Relaxed structures from a DFT study of these cases:
- a Ga dangling bond (backed by three As) with added F near the interface of Al2O3 on In0.5Ga0.5As(110)
- a Ga dangling bond (backed by three As) near the interface of Al2O3 on In0.5Ga0.5As(110)

They can include metastable forms and reference structures, such as a clean host or a free molecule. Learned potentials proposed many of the starting structures, and made any amorphous part.

A periodic cell (Al60As54FGa30H4In24O90, charge -1), relaxed in HSE06:
263
Lattice="11.849 0 0 0 12.4576 0 0.4713 -0.3127 30.4117" pbc="T T T"
As 1.658 4.147 0.112
As 1.632 8.259 0.162
As 7.364 8.266 0.176
As 1.634 0.011 0.3
As 7.811 4.147 0.432
Ga 3.106 6.217 0.468
Ga 9.061 1.915 0.663
Ga 8.901 6.461 0.674
Ga 8.946 10.027 0.73
Ga 2.733 10.323 0.816
As 7.74 12.285 0.805
Ga 2.766 2.124 0.868
H 8.561 12.292 2.082
In 0.23 4.14 2.331
In 0.28 8.246 2.419
In 6.097 4.192 2.494
In 6.044 8.221 2.456
In 0.172 12.382 2.491
As 10.491 2.049 2.624
As 4.467 2.127 2.617
As 4.42 6.184 2.569
As 10.45 6.215 2.56
As 4.417 10.286 2.594
As 10.455 10.264 2.634
In 5.857 12.417 2.689
As 1.695 4.103 4.53
As 1.72 -0.044 4.624
As 7.657 4.11 4.595
Ga 9.008 6.204 4.633
As 1.744 8.266 4.579
As 7.626 8.273 4.561
As 7.605 -0.038 4.663
Ga 9.013 2.033 4.661
Ga 3.06 2.06 4.686
Ga 3.095 6.171 4.687
Ga 3.071 10.333 4.68
Ga 9.005 10.335 4.668
In 11.938 -0.035 6.691
As 10.395 2.075 6.709
In 6.087 4.098 6.708
In 0.178 4.201 6.677
As 4.53 6.176 6.688
As 10.309 6.189 6.711
In 0.173 8.18 6.68
In 6.08 8.264 6.687
As 4.465 10.334 6.723
As 10.394 10.307 6.702
In 6.037 -0.029 6.769
As 4.442 2.049 6.756
F 1.56 6.172 6.827
Ga 2.873 6.186 8.523
As 1.699 -0.04 8.774
As 7.646 -0.031 8.831
Ga 3.072 2.016 8.848
Ga 9.022 2.038 8.779
As 1.676 4.022 8.832
As 7.636 4.096 8.82
Ga 8.981 6.188 8.79
As 7.639 8.274 8.794
As 1.685 8.357 8.811
Ga 9.014 10.349 8.756
Ga 3.085 10.369 8.787
As 4.369 6.18 10.703
In 6.003 8.203 10.845
As 4.495 10.346 10.809
As 10.344 10.354 10.845
In 6.054 -0.02 10.917
In 11.969 -0.039 10.865
As 4.45 2.03 10.919
As 10.354 2.029 10.885
In 11.964 4.086 10.915
In 5.995 4.151 10.874
As 10.381 6.182 10.872
In 11.957 8.289 10.881
Ga 3.133 6.19 12.816
Ga 8.9 10.363 12.85
As 1.741 -0.075 12.937
Ga 8.962 2.046 12.94
Ga 8.991 6.184 12.934
As 7.594 8.236 12.941
As 1.754 8.268 12.917
Ga 3.152 10.338 12.861
As 7.579 -0.001 13.034
Ga 3.102 2.012 13.01
As 1.766 4.111 12.964
As 7.586 4.127 12.977
In 11.837 -0.1 14.875
As 10.454 2.074 14.936
In 11.952 8.335 14.944
As 10.265 10.296 14.862
As 4.576 10.399 14.885
In 12.044 4.122 15.036
As 4.365 6.176 14.966
As 10.431 6.187 14.985
In 5.999 8.22 15.034
In 5.978 4.1 15.072
As 4.445 2.004 15.159
In 6.227 0.003 15.323
Ga 2.611 6.46 16.694
Ga 3.019 10.309 16.745
As 1.604 -0.091 16.93
As 7.878 3.89 16.943
Ga 8.936 10.285 16.936
Ga 2.796 2.028 17.025
Ga 9.01 6.062 16.989
Ga 9.504 1.863 17.205
As 7.569 8.093 17.172
As 1.374 8.486 17.161
As 1.479 4.253 17.338
As 7.822 0.011 17.45
H 3.969 10.426 18.017
H 7.123 3.994 18.251
O 3.59 6.625 18.333
O 10.333 9.963 18.304
O 10.744 2.765 18.435
O 9.955 5.518 18.849
O 3.396 1.439 18.909
Al 11.286 4.37 19.04
O 10.455 0.427 19.104
O 4.98 4.046 19.149
Al 10.992 11.308 19.226
Al 2.098 0.127 19.293
Al 3.788 5.267 19.406
Al 3.865 7.833 19.579
Al 7.042 8.427 19.622
O 5.165 9.012 19.589
Al 9.74 9.082 19.74
O 8.049 9.854 19.699
O 0.802 11.153 19.744
O 8.763 7.64 19.885
Al 11.148 1.782 19.953
Al 4.019 2.666 20.003
O 6.27 11.55 20.078
O 2.784 4.066 20.244
O 1.099 1.345 20.275
Al 9.002 6.005 20.256
Al 4.857 10.599 20.337
O 3.204 11.269 20.266
O 5.937 2.284 20.428
Al 6.235 4.001 20.407
O 0.747 5.711 20.449
O 2.311 8.357 20.362
O 7.347 5.365 20.545
O 4.524 6.483 20.523
Al 1.898 10.093 20.549
O 10.938 3.585 20.711
O 11.29 8.515 20.685
Al 6.318 0.658 20.77
O 10.07 10.7 20.783
Al 8.104 11.18 20.774
Al 0.805 7.389 20.922
O 8.044 0.503 21.13
O 6.694 7.93 21.397
Al 1.667 4.607 21.501
Al 5.933 6.306 21.61
O 10.672 1.195 21.711
O 3.542 2.126 21.686
Al 1.848 1.775 21.799
O 5.443 4.489 21.925
O 9.839 5.907 21.873
Al 11.187 9.922 21.985
O 5.239 0.397 22.084
O 4.977 10.171 22.113
Al 9.014 1.392 22.242
Al 10.231 4.174 22.235
O 1.195 9.941 22.164
O 7.756 10.465 22.404
O 1.134 3.191 22.525
O 8.752 3.125 22.611
Al 6.453 9.239 22.553
O 2.624 5.421 22.736
O 0.578 7.076 22.734
O 1.413 0.491 22.97
Al 4.819 1.954 23.003
Al 10.639 7.131 23.007
Al 11.467 0.407 23.07
O 5.193 6.577 23.179
O 10.427 8.859 23.195
Al 4.758 11.592 23.245
Al 4.32 5.013 23.346
O 11.044 11.223 23.299
O 8.946 0.418 23.72
O 11.136 4.363 23.728
Al 1.968 9.649 23.729
O 2.894 8.168 23.84
O 6.452 1.951 23.89
Al 1.967 6.606 23.927
Al 7.957 11.37 23.955
Al 7.602 3.281 24.112
O 4.279 3.401 24.052
O 3.204 10.886 24.142
O 4.09 0.717 24.164
O 6.135 8.714 24.184
O 6.259 11.674 24.19
Al 0.472 2.976 24.311
O 11.185 1.54 24.383
Al 4.527 7.632 24.411
Al 2.347 0.549 24.494
O 10.129 6.687 24.624
Al 10.721 10.024 24.601
O 6.94 4.736 24.652
O 3.598 6.013 24.916
O 0.698 9.671 24.918
O 2.068 2.224 24.959
O 8.869 10.262 24.956
Al 9.506 1.264 25.234
Al 6.004 0.651 25.274
Al 11.241 5.317 25.269
O 8.823 2.9 25.351
O 0.908 6.383 25.397
Al 3.693 2.776 25.585
O 12.103 3.826 25.867
Al 6.555 8.488 25.901
O 2.052 -0.209 26.048
O 7.722 0.454 25.956
Al 3.326 11.027 25.986
O 7.529 6.993 26.068
O 4.824 8.156 26.128
Al 9.278 7.012 26.154
O 5.019 1.791 26.335
Al 6.856 5.291 26.282
O 4.94 11.456 26.299
O 10.775 10.306 26.37
Al 3.78 5.598 26.647
O 2.993 3.974 26.743
O 10.196 5.627 26.758
O 2.526 9.701 26.823
Al 0.656 9.938 26.772
Al 8.988 10.084 26.781
O 10.085 1.401 26.881
O 7.141 9.802 26.914
O 5.375 5.417 27.06
Al 1.181 6.81 27.143
Al 8.987 3.035 27.155
Al 1.325 3.658 27.279
O 9.454 8.355 27.272
O 2.899 6.954 27.427
O 7.733 4.29 27.478
Al 3.738 8.556 27.518
O 12.149 8.268 27.575
Al 7.93 0.329 27.721
Al 5.766 10.722 27.68
Al 1.763 0.3 27.849
O 0.946 1.956 27.821
O 0.738 5.267 27.947
O 0.501 11.438 27.958
O 9.078 11.452 27.967
Al 4.971 1.195 28.079
O 3.41 0.524 28.228
Al 11.088 1.838 28.242
O 6.293 -0.137 28.287
O 8.044 1.976 28.269
O 10.409 3.491 28.307
Al 10.854 5.196 28.349
O 4.749 9.573 28.466
Al 10.665 8.242 28.616
Al 10.725 11.467 28.782
Al 6.958 3.306 28.857
O 5.438 2.555 29.016
O 10.512 6.596 29.338
O 10.7 0.689 29.492
O 10.581 9.8 29.477
H 4.628 5.914 29.705

A periodic cell (Al60As54FGa30H4In24O90, net moment 1 μB), relaxed in HSE06:
263
Lattice="11.849 0 0 0 12.4576 0 0.4713 -0.3127 30.4117" pbc="T T T"
As 1.661 4.144 0.112
As 1.609 8.251 0.181
As 7.355 8.273 0.151
As 1.635 0.017 0.289
As 7.804 4.144 0.423
Ga 3.089 6.216 0.468
Ga 9.063 1.911 0.638
Ga 8.889 6.463 0.639
Ga 8.939 10.031 0.711
Ga 2.715 10.324 0.802
As 7.739 12.288 0.824
Ga 2.769 2.124 0.877
H 8.56 12.297 2.101
In 0.22 4.148 2.308
In 0.262 8.236 2.431
In 6.04 8.238 2.423
In 6.115 4.174 2.493
As 10.431 6.211 2.536
In 0.167 12.384 2.466
As 10.488 2.052 2.615
As 4.442 6.179 2.554
As 4.402 10.284 2.578
As 10.449 10.269 2.626
As 4.453 2.136 2.655
In 5.841 12.42 2.69
As 1.699 4.139 4.517
As 7.625 8.282 4.522
Ga 9.004 2.031 4.642
As 7.644 4.112 4.62
Ga 3.133 6.179 4.633
Ga 8.994 6.219 4.593
As 1.74 8.233 4.601
Ga 8.988 10.345 4.643
As 1.732 12.402 4.59
As 7.577 -0.024 4.679
Ga 3.043 2.062 4.724
Ga 3.083 10.313 4.674
In 11.883 4.152 6.518
In 6.111 8.267 6.649
In 0.137 -0.06 6.652
As 10.39 2.017 6.707
In 6.051 4.097 6.728
As 4.51 6.203 6.677
As 10.315 6.228 6.667
In 0.12 8.253 6.654
As 4.503 10.328 6.689
As 10.374 10.335 6.685
In 6.004 0.019 6.789
As 4.344 2.086 6.856
As 1.371 4.702 8.664
Ga 3.163 6.3 8.722
Ga 3.134 10.222 8.734
As 1.703 12.166 8.734
As 7.663 -0.041 8.812
Ga 9.037 2.03 8.806
As 7.673 4.101 8.781
Ga 9.023 6.194 8.803
As 1.695 8.262 8.751
As 7.66 8.263 8.761
Ga 9.028 10.339 8.766
Ga 3.161 1.62 9.039
F 1.715 2.42 9.916
In 12.011 -0.031 10.84
As 4.484 6.151 10.795
As 4.513 10.303 10.781
As 10.374 10.354 10.834
In 6.147 -0.113 10.946
As 10.391 2.038 10.873
In 6.092 4.089 10.863
In 11.98 4.122 10.891
As 10.349 6.195 10.909
In 6.08 8.219 10.854
In 11.961 8.264 10.855
As 4.589 1.952 10.989
Ga 3.174 10.324 12.845
As 1.769 -0.086 12.914
Ga 9.002 2.035 12.938
As 1.788 4.092 12.928
Ga 3.119 6.178 12.852
As 1.766 8.261 12.884
Ga 8.953 10.337 12.861
Ga 3.138 1.991 13.012
As 7.615 4.113 12.995
Ga 8.984 6.194 12.968
As 7.609 8.243 12.971
As 7.644 -0.032 13.055
In 11.867 -0.108 14.861
As 10.48 2.061 14.937
In 11.977 8.317 14.934
As 10.306 10.282 14.866
As 4.587 10.404 14.867
In 12.067 4.111 15.016
As 4.388 6.169 14.966
As 10.45 6.176 14.989
In 5.996 4.086 15.085
In 5.999 8.227 15.051
As 4.459 1.998 15.163
In 6.243 -0.001 15.32
Ga 2.625 6.454 16.689
Ga 3.037 10.324 16.733
As 1.619 -0.085 16.918
As 7.901 3.876 16.943
Ga 8.947 10.278 16.926
Ga 2.806 2.035 17.027
Ga 9.026 6.052 16.997
As 1.402 8.492 17.142
Ga 9.544 1.842 17.224
As 7.581 8.089 17.167
As 1.49 4.258 17.319
As 7.837 0.003 17.439
H 4.004 10.446 17.989
H 7.133 3.984 18.242
O 3.598 6.625 18.327
O 10.335 9.97 18.297
O 10.771 2.787 18.432
O 9.96 5.529 18.844
O 3.396 1.445 18.903
O 10.462 0.448 19.072
O 4.983 4.05 19.144
Al 11.305 4.396 19.055
Al 10.986 11.321 19.218
Al 2.097 0.13 19.287
Al 3.796 5.272 19.405
Al 3.862 7.837 19.573
Al 7.039 8.434 19.615
O 5.161 9.016 19.577
Al 9.736 9.09 19.731
O 8.046 9.861 19.69
O 0.797 11.162 19.731
Al 11.152 1.796 19.948
O 8.759 7.647 19.874
Al 4.019 2.672 19.998
O 6.265 11.557 20.068
O 2.78 4.074 20.234
Al 8.998 6.013 20.248
O 3.199 11.267 20.249
O 1.099 1.35 20.267
O 2.299 8.357 20.348
Al 4.854 10.603 20.326
O 5.932 2.288 20.427
Al 6.236 4.005 20.405
O 0.726 5.704 20.426
O 7.345 5.371 20.535
O 4.52 6.491 20.522
Al 1.889 10.095 20.536
O 10.931 3.591 20.712
O 11.283 8.522 20.675
Al 6.311 0.662 20.767
O 10.067 10.714 20.772
Al 8.096 11.186 20.767
Al 0.793 7.387 20.905
O 8.039 0.509 21.12
O 6.692 7.936 21.389
Al 1.662 4.611 21.491
Al 5.932 6.312 21.605
O 10.666 1.196 21.697
O 3.539 2.134 21.679
Al 1.846 1.78 21.792
O 5.442 4.496 21.92
O 9.83 5.915 21.864
Al 11.181 9.931 21.977
O 5.23 0.4 22.078
O 4.972 10.176 22.102
Al 9.009 1.397 22.233
Al 10.218 4.182 22.23
O 1.188 9.948 22.152
O 7.75 10.472 22.396
O 1.131 3.197 22.517
Al 6.448 9.245 22.544
O 8.743 3.13 22.605
O 2.619 5.428 22.723
O 0.57 7.074 22.716
O 1.408 0.498 22.962
Al 4.813 1.96 22.995
Al 10.631 7.139 22.995
Al 11.461 0.413 23.059
O 5.189 6.583 23.172
O 10.422 8.867 23.186
Al 4.751 11.594 23.236
Al 4.316 5.02 23.337
O 11.038 11.23 23.293
O 8.938 0.425 23.713
O 11.128 4.371 23.717
Al 1.959 9.656 23.718
O 2.885 8.174 23.83
O 6.443 1.956 23.885
Al 1.96 6.611 23.915
Al 7.949 11.377 23.948
O 4.272 3.407 24.044
Al 7.592 3.287 24.106
O 3.198 10.89 24.132
O 4.084 0.724 24.161
O 6.128 8.722 24.175
O 6.25 11.678 24.186
Al 0.463 2.984 24.297
O 11.178 1.548 24.371
Al 4.519 7.64 24.399
Al 2.34 0.559 24.484
O 10.12 6.695 24.613
Al 10.713 10.032 24.595
O 6.927 4.739 24.652
O 3.591 6.02 24.907
O 0.691 9.678 24.911
O 2.058 2.232 24.957
O 8.863 10.269 24.951
Al 9.502 1.272 25.223
Al 5.994 0.658 25.265
O 8.814 2.906 25.346
Al 11.231 5.325 25.255
O 0.9 6.389 25.386
Al 3.689 2.783 25.576
O 12.089 3.834 25.854
Al 6.548 8.494 25.891
O 2.044 -0.204 26.036
O 7.71 0.46 25.951
Al 3.317 11.029 25.971
O 7.519 6.999 26.062
Al 9.268 7.019 26.142
O 4.816 8.163 26.117
O 5.011 1.796 26.333
Al 6.844 5.298 26.28
O 4.927 11.46 26.299
O 10.768 10.313 26.369
Al 3.775 5.607 26.637
O 2.988 3.983 26.734
O 10.189 5.635 26.747
O 2.517 9.708 26.816
Al 0.65 9.944 26.762
Al 8.978 10.09 26.773
O 10.077 1.405 26.874
O 7.131 9.806 26.91
Al 8.974 3.037 27.148
O 5.366 5.428 27.066
Al 1.175 6.813 27.131
Al 1.318 3.664 27.252
O 9.446 8.36 27.264
O 2.892 6.96 27.425
O 7.72 4.292 27.477
Al 3.733 8.562 27.503
O 12.146 8.271 27.572
Al 7.915 0.331 27.713
Al 5.753 10.723 27.676
Al 1.754 0.313 27.82
O 0.938 1.968 27.814
O 0.734 5.268 27.939
O 0.495 11.451 27.952
O 9.066 11.457 27.965
Al 4.958 1.196 28.074
O 3.393 0.534 28.23
Al 11.079 1.847 28.231
O 6.28 -0.136 28.288
O 8.035 1.977 28.267
O 10.396 3.497 28.303
Al 10.849 5.2 28.332
O 4.736 9.573 28.466
Al 10.658 8.247 28.602
Al 6.943 3.304 28.846
Al 10.715 11.474 28.764
O 5.426 2.551 29.022
O 10.502 6.597 29.33
O 10.687 0.699 29.487
O 10.574 9.807 29.47
H 4.632 5.927 29.727
